Relaxed structures from a DFT study of these cases:
- (2,4-dimethylpentadienyl)(ethylcyclopentadienyl)ruthenium adsorbed on a full inhibitor layer of acetylacetone (enol) (bound by Hacac → C5H7O2* + ½ H2; 2.5 per nm²) on bare Ru(0001)
- the reaction Ru(EtCp)(dmpd) → C14H19Ru* + H* (by C-H scission; Ru(EtCp)(dmpd) = (2,4-dimethylpentadienyl)(ethylcyclopentadienyl)ruthenium) at a full inhibitor layer of acetylacetone (enol) (bound by Hacac → C5H7O2* + ½ H2; 2.5 per nm²) on bare Ru(0001)
- the reaction [C5H6O2]H* + Ru(EtCp)(dmpd) → [C5H6O2]Ru(EtCp)* + Hdmpd (Ru(EtCp)(dmpd) = (2,4-dimethylpentadienyl)(ethylcyclopentadienyl)ruthenium) at a full inhibitor layer of acetylacetone (enol) (bound by Hacac → C5H7O2* + ½ H2; 2.5 per nm²) on bare Ru(0001)
- (2,4-dimethylpentadienyl)(ethylcyclopentadienyl)ruthenium adsorbed on a full inhibitor layer of acetylacetone (enol) (bound by Hacac → C5H7O2* + ½ H2; 2.5 per nm²), less one molecule per cell, on bare Ru(0001)
- the reaction Ru(EtCp)(dmpd) → C14H19Ru* + H* (by C-H scission; Ru(EtCp)(dmpd) = (2,4-dimethylpentadienyl)(ethylcyclopentadienyl)ruthenium) at a full inhibitor layer of acetylacetone (enol) (bound by Hacac → C5H7O2* + ½ H2; 2.5 per nm²), less one molecule per cell, on bare Ru(0001)
- the reaction [C5H6O2]H* + Ru(EtCp)(dmpd) → [C5H6O2]Ru(EtCp)* + Hdmpd (Ru(EtCp)(dmpd) = (2,4-dimethylpentadienyl)(ethylcyclopentadienyl)ruthenium) at a full inhibitor layer of acetylacetone (enol) (bound by Hacac → C5H7O2* + ½ H2; 2.5 per nm²), less one molecule per cell, on bare Ru(0001)

They can include metastable forms and reference structures, such as a clean host or a free molecule. Learned potentials proposed many of the starting structures, and made any amorphous part.

A slab (C34H48O8Ru101), relaxed in r2SCAN+rVV10 with the first 50 atoms held:
191
Lattice="13.485 0 0 -6.7425 11.6784 0 0 0 30" pbc="T T F"
Ru 0 1.557 6
Ru 2.697 1.557 6
Ru 5.394 1.557 6
Ru 8.091 1.557 6
Ru 10.788 1.557 6
Ru -1.349 3.893 6
Ru 1.348 3.893 6
Ru 4.045 3.893 6
Ru 6.742 3.893 6
Ru 9.439 3.893 6
Ru -2.697 6.229 6
Ru 0 6.229 6
Ru 2.697 6.229 6
Ru 5.394 6.229 6
Ru 8.091 6.229 6
Ru -4.046 8.564 6
Ru -1.349 8.564 6
Ru 1.348 8.564 6
Ru 4.045 8.564 6
Ru 6.742 8.564 6
Ru -5.394 10.9 6
Ru -2.697 10.9 6
Ru 0 10.9 6
Ru 2.697 10.9 6
Ru 5.394 10.9 6
Ru 1.348 0.779 8.126
Ru 4.045 0.779 8.126
Ru 6.742 0.779 8.126
Ru 9.439 0.779 8.126
Ru 12.136 0.779 8.126
Ru 0 3.114 8.126
Ru 2.697 3.114 8.126
Ru 5.394 3.114 8.126
Ru 8.091 3.114 8.126
Ru 10.788 3.114 8.126
Ru -1.349 5.45 8.126
Ru 1.348 5.45 8.126
Ru 4.045 5.45 8.126
Ru 6.742 5.45 8.126
Ru 9.439 5.45 8.126
Ru -2.697 7.786 8.126
Ru 0 7.786 8.126
Ru 2.697 7.786 8.126
Ru 5.394 7.786 8.126
Ru 8.091 7.786 8.126
Ru -4.046 10.121 8.126
Ru -1.349 10.121 8.126
Ru 1.348 10.121 8.126
Ru 4.045 10.121 8.126
Ru 6.742 10.121 8.126
Ru 5.406 1.549 10.247
Ru 0.004 1.557 10.245
Ru 2.687 1.563 10.247
Ru 8.101 1.552 10.246
Ru 10.801 1.564 10.237
Ru -1.349 3.89 10.247
Ru 1.358 3.899 10.239
Ru 6.745 3.894 10.249
Ru -2.709 6.229 10.249
Ru 0.011 6.216 10.243
Ru 2.71 6.217 10.243
Ru 5.395 6.225 10.241
Ru 1.336 8.558 10.241
Ru 2.708 10.899 10.202
Ru 5.391 10.901 10.248
Ru 4.034 3.9 10.252
Ru 9.441 3.898 10.254
Ru 8.091 6.237 10.251
Ru -4.048 8.556 10.255
Ru -1.347 8.578 10.264
Ru 4.047 8.559 10.267
Ru 6.742 8.562 10.274
Ru -5.402 10.902 10.259
Ru -2.682 10.888 10.265
Ru -0.013 10.908 10.275
Ru 1.316 0.78 12.314
Ru 4.042 0.807 12.277
Ru 6.788 0.836 12.34
Ru 9.488 0.775 12.33
Ru 12.141 0.806 12.276
Ru -0.025 3.11 12.272
Ru 2.723 3.057 12.338
Ru 5.43 3.128 12.252
Ru 8.093 3.117 12.278
Ru 10.828 3.101 12.283
Ru -1.337 5.429 12.267
Ru 6.746 5.415 12.277
Ru -2.676 7.767 12.299
Ru -0.007 7.77 12.272
Ru 2.675 7.803 12.287
Ru 5.37 7.765 12.317
Ru -4.037 10.111 12.286
Ru 1.385 10.134 12.299
Ru 6.697 10.136 12.301
Ru 4.051 10.151 12.29
Ru 9.46 5.412 12.352
Ru 1.301 5.475 12.352
Ru 8.044 7.814 12.421
Ru 4.089 5.391 12.467
Ru -1.343 10.182 12.46
H 0.052 9.322 13.273
C 2.439 11.188 14.072
H 3.939 0.985 14.151
C 3.453 2.023 14.2
H 1.569 10.48 14.22
O 7.51 1.25 14.301
O 1.355 0.951 14.433
C 2.273 6.38 14.441
O -2.849 7.629 14.397
O 2.538 7.685 14.393
C 8.105 8.937 14.415
O -4.228 9.734 14.433
H 6.573 10.525 14.388
C 8.778 0.854 14.488
C 9.68 5.45 14.532
C 3.399 5.472 14.535
C 0.935 5.896 14.497
C 4.757 5.898 14.468
C -3.942 6.867 14.461
O 5.014 7.299 14.507
H -3.472 9.066 14.538
C 8.258 7.531 14.572
H 4.081 7.699 14.575
H 3.31 10.786 14.603
H 6.779 5.104 14.675
H 0.177 6.642 14.736
C -1.527 10.358 14.677
H 4.161 2.634 14.762
H -2.821 5.105 14.847
H -1.689 9.29 14.801
C 2.196 1.825 14.891
H 3.188 4.495 14.946
H -2.453 10.893 14.864
H 0.777 4.924 14.957
H 8.856 4.901 14.975
H 7.435 6.988 15.012
C 6.952 9.681 15.011
C 5.811 5.119 15.192
H 6.126 9.016 15.234
H 5.51 4.077 15.294
H 0.079 1.183 15.407
C 9.583 1.575 15.445
H 7.42 2.485 15.407
H 10.602 1.245 15.6
H 0.35 8.804 15.727
C -0.53 10.743 15.709
H 7.304 10.177 15.923
H 5.15 0.888 16.065
C 1.874 2.508 16.104
O 7.847 3.045 16.109
O -0.294 1.576 16.25
C 9.101 2.576 16.226
H 5.972 5.534 16.194
C 0.413 9.782 16.201
C 5.967 0.274 16.435
H -1.257 6.998 16.528
H 1.428 10.056 16.455
H 2.619 3.14 16.568
C 0.671 2.346 16.74
H -3.335 8.674 16.842
H 9.886 4.319 17.16
H 10.903 2.862 17.312
C 9.882 3.235 17.301
H 0.745 5.837 17.364
C -1.108 6.933 17.611
C 6.454 0.606 17.731
H 0.959 7.561 17.691
C -2.786 8.912 17.742
Ru -0.984 10.248 17.778
H -0.486 3.722 17.869
H -1.711 6.076 17.944
C 0.36 6.682 17.936
H 1.614 11.201 17.877
C 0.323 3.002 18.025
H 4.76 1.892 18.121
C -1.668 8.173 18.236
H 6.344 2.673 18.278
H 9.415 3.036 18.271
H 1.176 3.525 18.449
C 0.693 11.47 18.377
C 5.79 1.746 18.456
H -3.81 10.75 18.502
C -3.026 10.016 18.611
H -0.043 2.255 18.733
H 0.5 6.462 18.997
C -1.217 8.821 19.426
H 0.823 11.666 19.44
H 5.781 1.562 19.532
C -2.055 9.965 19.657
H -0.395 8.501 20.048
H -1.977 10.646 20.491

A slab (C20H28O8Ru100), relaxed in r2SCAN+rVV10 with the first 50 atoms held:
156
Lattice="13.485 0 0 -6.7425 11.6784 0 0 0 27.5" pbc="T T F"
Ru 0 1.557 6
Ru 2.697 1.557 6
Ru 5.394 1.557 6
Ru 8.091 1.557 6
Ru 10.788 1.557 6
Ru -1.349 3.893 6
Ru 1.348 3.893 6
Ru 4.045 3.893 6
Ru 6.742 3.893 6
Ru 9.439 3.893 6
Ru -2.697 6.229 6
Ru 0 6.229 6
Ru 2.697 6.229 6
Ru 5.394 6.229 6
Ru 8.091 6.229 6
Ru -4.046 8.564 6
Ru -1.349 8.564 6
Ru 1.348 8.564 6
Ru 4.045 8.564 6
Ru 6.742 8.564 6
Ru -5.394 10.9 6
Ru -2.697 10.9 6
Ru 0 10.9 6
Ru 2.697 10.9 6
Ru 5.394 10.9 6
Ru 1.348 0.779 8.126
Ru 4.045 0.779 8.126
Ru 6.742 0.779 8.126
Ru 9.439 0.779 8.126
Ru 12.136 0.779 8.126
Ru 0 3.114 8.126
Ru 2.697 3.114 8.126
Ru 5.394 3.114 8.126
Ru 8.091 3.114 8.126
Ru 10.788 3.114 8.126
Ru -1.349 5.45 8.126
Ru 1.348 5.45 8.126
Ru 4.045 5.45 8.126
Ru 6.742 5.45 8.126
Ru 9.439 5.45 8.126
Ru -2.697 7.786 8.126
Ru 0 7.786 8.126
Ru 2.697 7.786 8.126
Ru 5.394 7.786 8.126
Ru 8.091 7.786 8.126
Ru -4.046 10.121 8.126
Ru -1.349 10.121 8.126
Ru 1.348 10.121 8.126
Ru 4.045 10.121 8.126
Ru 6.742 10.121 8.126
Ru 0.001 1.555 10.247
Ru 2.688 1.557 10.247
Ru 10.789 1.558 10.249
Ru 1.359 3.898 10.248
Ru 9.441 3.897 10.249
Ru 2.71 6.214 10.247
Ru 5.397 6.226 10.242
Ru 1.341 8.554 10.235
Ru -2.694 10.894 10.246
Ru 2.702 10.903 10.212
Ru 8.098 1.549 10.256
Ru 5.402 1.555 10.258
Ru -1.348 3.887 10.25
Ru 4.035 3.896 10.256
Ru 6.742 3.89 10.252
Ru -2.707 6.228 10.251
Ru 0.011 6.22 10.257
Ru 8.094 6.24 10.26
Ru -4.05 8.554 10.258
Ru -1.348 8.573 10.254
Ru 4.045 8.559 10.268
Ru 6.744 8.562 10.279
Ru -5.401 10.9 10.26
Ru -0.012 10.911 10.25
Ru 5.388 10.899 10.255
Ru 1.313 0.778 12.314
Ru 4.05 0.789 12.306
Ru 12.129 0.805 12.284
Ru 2.729 3.047 12.342
Ru -0.028 3.105 12.276
Ru 5.439 3.121 12.266
Ru 8.096 3.128 12.276
Ru 10.815 3.095 12.287
Ru -1.334 5.417 12.272
Ru 6.754 5.41 12.283
Ru -2.65 7.779 12.3
Ru -0.012 7.805 12.263
Ru 2.666 7.804 12.281
Ru 5.375 7.773 12.32
Ru -4.012 10.116 12.292
Ru -1.329 10.132 12.277
Ru 1.316 10.106 12.282
Ru 6.693 10.136 12.303
Ru 4.048 10.152 12.301
Ru 6.769 0.803 12.354
Ru 9.459 0.751 12.361
Ru 9.466 5.409 12.359
Ru 1.3 5.473 12.367
Ru 8.07 7.818 12.418
Ru 4.098 5.394 12.457
C 2.332 10.994 14.053
H 3.941 0.861 14.181
C 3.504 1.938 14.208
H 1.476 10.233 14.176
O 7.315 0.903 14.423
O 1.353 0.959 14.419
C 2.277 6.379 14.438
O -2.76 7.665 14.413
O 2.527 7.689 14.381
H 6.684 10.574 14.372
C 3.418 5.486 14.527
C 9.733 5.491 14.532
C 0.946 5.885 14.523
C 4.769 5.931 14.459
C -3.86 6.915 14.468
O 5.014 7.334 14.502
C 8.234 9.004 14.451
H -3.339 9.084 14.548
O -4.087 9.777 14.463
C 8.602 0.598 14.565
C 8.347 7.595 14.574
H 4.078 7.726 14.566
H 3.219 10.591 14.563
H 6.805 5.166 14.651
H 4.225 2.532 14.77
H -2.777 5.124 14.848
H 0.183 6.622 14.771
C 2.215 1.835 14.851
H 3.226 4.504 14.933
H 0.81 4.909 14.98
H 8.897 4.962 14.981
H 7.514 7.065 15.011
C 7.065 9.745 15.014
C 5.837 5.164 15.173
H 6.246 9.067 15.232
H 0.017 1.351 15.287
H 5.554 4.118 15.27
H 7.249 2.224 15.39
C 9.41 1.36 15.477
H 10.441 1.065 15.617
H 7.389 10.268 15.922
C 1.861 2.616 15.996
O -0.38 1.854 16.054
O 7.663 2.841 16.061
C 8.923 2.404 16.202
H 5.998 5.578 16.176
C 0.606 2.605 16.538
H 2.611 3.24 16.461
H 9.677 4.212 17.035
H 10.743 2.798 17.223
C 9.71 3.136 17.224
H -0.582 4.138 17.389
C 0.203 3.441 17.697
H 1.044 4.007 18.09
H 9.276 2.971 18.215
H -0.215 2.81 18.485

A slab (C34H48O8Ru101), relaxed in r2SCAN+rVV10 with the first 50 atoms held:
191
Lattice="13.485 0 0 -6.7425 11.6784 0 0 0 30" pbc="T T F"
Ru 0 1.557 6
Ru 2.697 1.557 6
Ru 5.394 1.557 6
Ru 8.091 1.557 6
Ru 10.788 1.557 6
Ru -1.349 3.893 6
Ru 1.348 3.893 6
Ru 4.045 3.893 6
Ru 6.742 3.893 6
Ru 9.439 3.893 6
Ru -2.697 6.229 6
Ru 0 6.229 6
Ru 2.697 6.229 6
Ru 5.394 6.229 6
Ru 8.091 6.229 6
Ru -4.046 8.564 6
Ru -1.349 8.564 6
Ru 1.348 8.564 6
Ru 4.045 8.564 6
Ru 6.742 8.564 6
Ru -5.394 10.9 6
Ru -2.697 10.9 6
Ru 0 10.9 6
Ru 2.697 10.9 6
Ru 5.394 10.9 6
Ru 1.348 0.779 8.126
Ru 4.045 0.779 8.126
Ru 6.742 0.779 8.126
Ru 9.439 0.779 8.126
Ru 12.136 0.779 8.126
Ru 0 3.114 8.126
Ru 2.697 3.114 8.126
Ru 5.394 3.114 8.126
Ru 8.091 3.114 8.126
Ru 10.788 3.114 8.126
Ru -1.349 5.45 8.126
Ru 1.348 5.45 8.126
Ru 4.045 5.45 8.126
Ru 6.742 5.45 8.126
Ru 9.439 5.45 8.126
Ru -2.697 7.786 8.126
Ru 0 7.786 8.126
Ru 2.697 7.786 8.126
Ru 5.394 7.786 8.126
Ru 8.091 7.786 8.126
Ru -4.046 10.121 8.126
Ru -1.349 10.121 8.126
Ru 1.348 10.121 8.126
Ru 4.045 10.121 8.126
Ru 6.742 10.121 8.126
Ru 0.001 1.552 10.246
Ru 2.68 1.556 10.244
Ru 5.399 1.559 10.243
Ru 1.357 3.897 10.242
Ru 2.709 6.218 10.248
Ru 5.395 6.224 10.238
Ru 1.352 8.573 10.248
Ru -2.696 10.892 10.245
Ru 0.014 10.912 10.242
Ru 2.713 10.903 10.226
Ru 5.38 10.902 10.249
Ru 10.786 1.549 10.255
Ru 8.1 1.551 10.261
Ru -1.342 3.894 10.251
Ru 4.031 3.897 10.254
Ru 6.749 3.895 10.254
Ru 9.442 3.896 10.257
Ru -2.704 6.227 10.251
Ru 0.012 6.218 10.26
Ru 8.096 6.237 10.257
Ru -4.047 8.556 10.251
Ru -1.347 8.567 10.25
Ru 4.044 8.557 10.267
Ru 6.742 8.559 10.275
Ru -5.399 10.901 10.259
Ru 1.31 0.777 12.332
Ru 4.027 0.792 12.283
Ru 6.702 0.784 12.296
Ru 12.139 0.771 12.277
Ru 2.725 3.039 12.339
Ru -0.004 3.104 12.271
Ru 5.416 3.123 12.251
Ru 8.089 3.118 12.318
Ru 10.846 3.105 12.277
Ru -1.324 5.432 12.272
Ru 6.749 5.426 12.273
Ru -2.647 7.78 12.302
Ru -0.008 7.782 12.255
Ru 2.675 7.811 12.302
Ru 5.37 7.767 12.319
Ru -4.015 10.123 12.286
Ru -1.345 10.131 12.261
Ru 1.309 10.104 12.321
Ru 4.056 10.13 12.283
Ru 6.688 10.132 12.314
Ru 9.479 5.429 12.352
Ru 1.311 5.457 12.366
Ru 8.077 7.796 12.38
Ru 9.49 0.808 12.465
Ru 4.103 5.385 12.461
H 3.908 0.9 14.149
C 3.417 1.955 14.183
H 6.591 10.628 14.196
O 6.78 0.674 14.412
C 9.405 1.76 14.437
C 4.824 5.874 14.449
O 2.568 7.596 14.411
O -2.795 7.751 14.432
C 8.198 9.066 14.383
O 1.323 0.878 14.452
O 8.299 2.653 14.51
H 11.02 3.232 14.495
C 3.479 5.407 14.537
C 9.741 5.569 14.523
C 1.002 5.778 14.547
C 2.328 6.282 14.457
C -3.894 6.988 14.453
O 5.048 7.281 14.53
C 8.307 7.652 14.527
H -3.376 9.102 14.54
O -4.118 9.826 14.461
C 0.809 10.093 14.464
C 1.058 11.497 14.455
C 9.141 0.36 14.568
H 7.502 2.022 14.58
H 6.883 5.157 14.615
H 4.098 7.652 14.586
H -0.218 9.823 14.723
H 4.141 2.538 14.757
H 0.237 6.505 14.813
C 2.171 1.702 14.929
H 3.305 4.416 14.929
H -2.756 5.273 14.869
H 7.466 7.121 14.949
H 1.561 9.441 14.899
C 6.992 9.795 14.855
H 0.874 4.793 14.988
H 8.934 4.999 14.972
H 3.168 11.391 14.973
H 11.432 1.639 15.13
C 10.624 2.368 15.059
C 5.916 5.108 15.138
H 6.192 9.093 15.059
H 5.659 4.05 15.203
H 7.226 10.402 15.737
H 10.375 2.753 16.057
C 1.987 2.369 16.18
H 6.067 5.505 16.152
H 2.661 3.199 16.35
H 4.826 10.217 16.29
H -4.393 10.585 16.74
H 7.467 8.283 16.955
C 1.154 2.08 17.247
H -3.644 7.492 17.192
H 10.127 0.358 17.314
O 0.352 1.062 17.315
H 3.577 9.582 17.341
C 4.638 9.859 17.304
H 11.658 1.221 17.384
H 8.695 6.171 17.417
H 5.235 8.962 17.47
C 9.048 7.113 17.839
C -4.513 10.499 17.811
C 7.902 8.124 17.942
C 10.99 0.571 17.951
H 1.868 3.878 18.215
C 4.914 10.948 18.3
C 1.213 3.033 18.418
H 3.147 0.741 18.54
C -5.106 9.419 18.503
H 0.21 3.413 18.626
H 7.11 7.722 18.582
H 10.629 1.106 18.828
H 9.481 6.911 18.822
C -4.095 11.491 18.775
Ru -6.264 11.346 18.937
H 1.552 2.52 19.32
H 12.379 1.714 19.54
C 5.278 10.576 19.598
H 5.283 9.519 19.855
C -5.089 9.758 19.896
C -4.433 11.015 20.067
C -0.52 1.099 20.204
C 5.835 11.463 20.577
H 8.006 9.132 20.686
H 0.053 1.652 20.943
H -4.239 11.517 21.003
H 6.191 9.858 21.985
C 6.116 10.946 21.958
H -6.452 11.375 22.364
H 5.299 11.237 22.625

A slab (C27H36O8Ru101), relaxed in r2SCAN+rVV10 with the first 50 atoms held:
172
Lattice="13.485 0 0 -6.7425 11.6784 0 0 0 30" pbc="T T F"
Ru 0 1.557 6
Ru 2.697 1.557 6
Ru 5.394 1.557 6
Ru 8.091 1.557 6
Ru 10.788 1.557 6
Ru -1.349 3.893 6
Ru 1.348 3.893 6
Ru 4.045 3.893 6
Ru 6.742 3.893 6
Ru 9.439 3.893 6
Ru -2.697 6.229 6
Ru 0 6.229 6
Ru 2.697 6.229 6
Ru 5.394 6.229 6
Ru 8.091 6.229 6
Ru -4.046 8.564 6
Ru -1.349 8.564 6
Ru 1.348 8.564 6
Ru 4.045 8.564 6
Ru 6.742 8.564 6
Ru -5.394 10.9 6
Ru -2.697 10.9 6
Ru 0 10.9 6
Ru 2.697 10.9 6
Ru 5.394 10.9 6
Ru 1.348 0.779 8.126
Ru 4.045 0.779 8.126
Ru 6.742 0.779 8.126
Ru 9.439 0.779 8.126
Ru 12.136 0.779 8.126
Ru 0 3.114 8.126
Ru 2.697 3.114 8.126
Ru 5.394 3.114 8.126
Ru 8.091 3.114 8.126
Ru 10.788 3.114 8.126
Ru -1.349 5.45 8.126
Ru 1.348 5.45 8.126
Ru 4.045 5.45 8.126
Ru 6.742 5.45 8.126
Ru 9.439 5.45 8.126
Ru -2.697 7.786 8.126
Ru 0 7.786 8.126
Ru 2.697 7.786 8.126
Ru 5.394 7.786 8.126
Ru 8.091 7.786 8.126
Ru -4.046 10.121 8.126
Ru -1.349 10.121 8.126
Ru 1.348 10.121 8.126
Ru 4.045 10.121 8.126
Ru 6.742 10.121 8.126
Ru 2.679 1.558 10.242
Ru 5.399 1.561 10.242
Ru 1.353 3.899 10.237
Ru 4.032 3.9 10.248
Ru 2.708 6.219 10.246
Ru 5.396 6.224 10.238
Ru 1.35 8.574 10.245
Ru -2.696 10.895 10.247
Ru 0.014 10.913 10.241
Ru 2.715 10.903 10.226
Ru 10.787 1.549 10.258
Ru 0.005 1.551 10.258
Ru 8.102 1.55 10.264
Ru -1.343 3.89 10.252
Ru 6.752 3.895 10.256
Ru 9.443 3.895 10.258
Ru -2.705 6.226 10.251
Ru 0.01 6.218 10.258
Ru 8.095 6.237 10.257
Ru -4.048 8.554 10.251
Ru -1.349 8.567 10.251
Ru 4.045 8.558 10.265
Ru 6.744 8.562 10.276
Ru -5.401 10.902 10.258
Ru 5.381 10.903 10.252
Ru 5.415 3.129 12.249
Ru 1.317 0.765 12.336
Ru 4.031 0.796 12.28
Ru 6.699 0.787 12.293
Ru 12.142 0.778 12.286
Ru 2.728 3.048 12.324
Ru -0.005 3.106 12.277
Ru 8.095 3.114 12.323
Ru 10.848 3.103 12.279
Ru -1.326 5.426 12.272
Ru 6.75 5.426 12.275
Ru -2.651 7.777 12.3
Ru -0.009 7.779 12.254
Ru 2.675 7.818 12.295
Ru 5.373 7.769 12.315
Ru -4.024 10.119 12.277
Ru -1.345 10.132 12.263
Ru 1.303 10.106 12.316
Ru 4.055 10.132 12.284
Ru 6.687 10.133 12.317
Ru 9.479 5.426 12.355
Ru 1.31 5.464 12.362
Ru 8.071 7.796 12.395
Ru 9.493 0.807 12.477
Ru 4.1 5.391 12.457
H 3.993 1.04 14.167
C 3.48 2.075 14.162
H 6.563 10.603 14.241
O 6.742 0.673 14.409
C 4.824 5.891 14.44
O 2.586 7.637 14.404
O -2.804 7.753 14.428
C 8.164 9.037 14.386
O -4.153 9.803 14.418
C 0.735 10.081 14.44
C 1.009 11.481 14.447
O 1.478 0.827 14.52
C 9.389 1.72 14.471
O 8.297 2.635 14.517
C 3.473 5.441 14.531
C 9.752 5.561 14.529
C 0.995 5.848 14.529
C 2.331 6.328 14.451
C -3.895 6.979 14.467
O 5.059 7.295 14.507
H -3.405 9.084 14.51
C 9.099 0.324 14.572
H 7.49 2.024 14.584
H 6.876 5.155 14.61
C 8.298 7.629 14.553
H 4.115 7.676 14.575
H 4.179 2.704 14.717
H 11.004 3.166 14.659
H -0.304 9.83 14.678
H 0.244 6.592 14.79
C 2.22 1.846 14.873
H 3.293 4.456 14.927
H -2.739 5.267 14.859
H 1.461 9.41 14.887
C 6.969 9.77 14.889
H 0.837 4.869 14.972
H 8.954 4.982 14.984
H 7.469 7.093 14.991
H 3.109 11.345 14.996
C 5.91 5.121 15.136
H 6.163 9.085 15.126
H 11.391 1.539 15.219
C 10.593 2.279 15.164
H 5.646 4.066 15.211
H 7.258 10.363 15.768
C 1.762 2.645 15.977
H 6.066 5.524 16.145
H -2.313 10.961 16.144
H 10.314 2.588 16.181
H 2.386 3.461 16.318
O -0.07 1.273 16.607
Ru 1.956 0.62 16.763
C 0.585 2.37 16.756
H -4.384 9.383 16.933
C -2.99 11.153 16.964
H -0.759 3.868 17.391
C -4.089 10.321 17.381
C 3.795 0.603 17.833
H 4.506 1.414 17.78
C 0.126 3.359 17.785
H 0.88 4.114 18.002
H 6.917 9.868 18.515
C -4.742 10.946 18.476
H -0.17 2.843 18.699
C 2.699 0.493 18.754
C -5.934 10.427 19.209
H 2.446 1.194 19.537
H 6.954 11.268 19.57
H -4.956 8.668 20.026
C 7.962 9.531 20.38
H 7.085 9.167 20.916
H -4.893 10.075 21.086

A slab (C29H41O6Ru101), relaxed in r2SCAN+rVV10 with the first 50 atoms held:
177
Lattice="13.485 0 0 -6.7425 11.6784 0 0 0 27.5" pbc="T T F"
Ru 0 1.557 6
Ru 2.697 1.557 6
Ru 5.394 1.557 6
Ru 8.091 1.557 6
Ru 10.788 1.557 6
Ru -1.349 3.893 6
Ru 1.348 3.893 6
Ru 4.045 3.893 6
Ru 6.742 3.893 6
Ru 9.439 3.893 6
Ru -2.697 6.229 6
Ru 0 6.229 6
Ru 2.697 6.229 6
Ru 5.394 6.229 6
Ru 8.091 6.229 6
Ru -4.046 8.564 6
Ru -1.349 8.564 6
Ru 1.348 8.564 6
Ru 4.045 8.564 6
Ru 6.742 8.564 6
Ru -5.394 10.9 6
Ru -2.697 10.9 6
Ru 0 10.9 6
Ru 2.697 10.9 6
Ru 5.394 10.9 6
Ru 1.348 0.779 8.126
Ru 4.045 0.779 8.126
Ru 6.742 0.779 8.126
Ru 9.439 0.779 8.126
Ru 12.136 0.779 8.126
Ru 0 3.114 8.126
Ru 2.697 3.114 8.126
Ru 5.394 3.114 8.126
Ru 8.091 3.114 8.126
Ru 10.788 3.114 8.126
Ru -1.349 5.45 8.126
Ru 1.348 5.45 8.126
Ru 4.045 5.45 8.126
Ru 6.742 5.45 8.126
Ru 9.439 5.45 8.126
Ru -2.697 7.786 8.126
Ru 0 7.786 8.126
Ru 2.697 7.786 8.126
Ru 5.394 7.786 8.126
Ru 8.091 7.786 8.126
Ru -4.046 10.121 8.126
Ru -1.349 10.121 8.126
Ru 1.348 10.121 8.126
Ru 4.045 10.121 8.126
Ru 6.742 10.121 8.126
Ru 2.693 1.555 10.249
Ru -1.344 3.893 10.248
Ru 1.353 3.896 10.238
Ru 4.043 3.896 10.243
Ru 2.707 6.22 10.248
Ru 5.396 6.227 10.239
Ru -1.353 8.568 10.248
Ru 1.352 8.571 10.248
Ru -2.705 10.904 10.248
Ru 0.011 10.912 10.241
Ru 2.714 10.905 10.226
Ru 0.002 1.556 10.252
Ru 5.39 1.562 10.251
Ru 8.099 1.551 10.261
Ru 10.786 1.553 10.252
Ru 6.747 3.893 10.251
Ru 9.439 3.899 10.256
Ru -2.71 6.23 10.252
Ru 0.009 6.218 10.26
Ru 8.091 6.242 10.265
Ru -4.053 8.56 10.259
Ru 4.044 8.558 10.273
Ru 6.745 8.568 10.278
Ru -5.399 10.901 10.253
Ru 5.383 10.904 10.257
Ru 1.331 0.804 12.293
Ru 4.019 0.807 12.285
Ru 6.694 0.777 12.293
Ru 12.166 0.773 12.291
Ru 0.006 3.092 12.281
Ru 2.706 3.08 12.277
Ru 5.372 3.095 12.268
Ru 8.088 3.108 12.319
Ru 10.841 3.106 12.278
Ru -1.333 5.433 12.273
Ru 6.747 5.423 12.282
Ru -2.654 7.784 12.299
Ru -0.011 7.789 12.254
Ru 2.675 7.803 12.305
Ru 5.378 7.777 12.325
Ru -1.355 10.137 12.259
Ru 1.312 10.099 12.315
Ru 4.071 10.131 12.29
Ru -4.035 10.153 12.311
Ru 6.694 10.156 12.306
Ru 4.085 5.375 12.438
Ru 9.478 5.426 12.351
Ru 1.303 5.451 12.368
Ru 8.067 7.828 12.426
Ru 9.498 0.806 12.463
O 6.784 0.627 14.392
C 4.838 5.83 14.423
O 2.586 7.545 14.406
O -2.755 7.739 14.415
C 1.063 11.453 14.438
C 9.391 1.731 14.455
O 8.287 2.627 14.504
H 6.903 5.069 14.45
C 3.499 5.35 14.537
C 9.802 5.547 14.514
C 2.348 6.231 14.459
C -3.841 6.967 14.465
O 5.063 7.231 14.513
C 8.199 9.014 14.471
O -4.136 9.808 14.471
C 0.823 10.048 14.453
C 9.138 0.329 14.563
H 7.488 2.006 14.582
H 11.01 3.183 14.626
C 1.02 5.736 14.553
H 4.118 7.604 14.59
C 8.351 7.607 14.578
H -3.371 9.137 14.566
H 6.745 10.636 14.589
H -0.204 9.763 14.695
H 4.413 1.043 14.784
H 1.229 1.073 14.774
H -2.684 5.254 14.831
H 0.262 6.466 14.833
H 1.576 9.403 14.893
H 3.35 4.358 14.951
H 0.889 4.753 14.995
C 5.957 5.042 15.029
H 9.011 4.973 14.988
H 7.535 7.05 15.017
H 3.165 11.371 14.987
C 10.59 2.307 15.143
H 2.137 2.526 15.06
H 5.675 3.99 15.123
C 7.056 9.724 15.128
H 11.38 1.559 15.199
H 6.2 9.065 15.242
C 1.667 1.688 15.588
C 4.018 0.622 15.703
H -0.166 2.776 15.9
H 6.197 5.44 16.024
H 7.404 10.065 16.112
C 2.722 0.872 16.248
H 10.31 2.634 16.153
H -1.055 10.991 16.425
C 0.544 2.183 16.481
C -2.052 11.376 16.57
H -0.008 1.352 16.929
H 7.063 1.875 16.953
H 0.932 2.805 17.29
H 6.318 3.472 17.375
C 2.602 0.119 17.452
C 6.318 2.404 17.543
H 2.898 4.032 17.506
H 4.684 4.297 17.537
Ru 4.336 1.554 17.645
C -2.93 11.071 17.651
C 3.864 3.662 17.845
H 1.745 0.111 18.109
H -2.718 10.406 18.475
H 7.325 0.143 18.557
C 6.086 1.867 18.846
C 3.847 3.043 19.135
C 6.944 0.752 19.379
H 1.712 3.129 19.353
C 4.951 2.274 19.612
H 7.81 1.162 19.908
C 2.602 3.07 19.98
H 6.399 0.104 20.068
H 4.796 1.751 20.552
H 2.518 2.19 20.62
H 2.603 3.958 20.621
